Relaxed crystal structures

LuScAl2 (Fm-3m), relaxed in r2SCAN:
{"group": "Fm-3m", "cell": {"a": 6.862}, "sites": [["Sc", "4a", 0, 0, 0], ["Al", "8c", 0.25, 0.25, 0.25], ["Lu", "4b", 0.5, 0.5, 0.5]]}

Sc2HgAl (Fm-3m), relaxed in r2SCAN:
{"group": "Fm-3m", "cell": {"a": 6.908}, "sites": [["Al", "4a", 0, 0, 0], ["Sc", "8c", 0.25, 0.25, 0.25], ["Hg", "4b", 0.5, 0.5, 0.5]]}

Sc2CdAl (Fm-3m), relaxed in r2SCAN:
{"group": "Fm-3m", "cell": {"a": 6.911}, "sites": [["Al", "4a", 0, 0, 0], ["Sc", "8c", 0.25, 0.25, 0.25], ["Cd", "4b", 0.5, 0.5, 0.5]]}
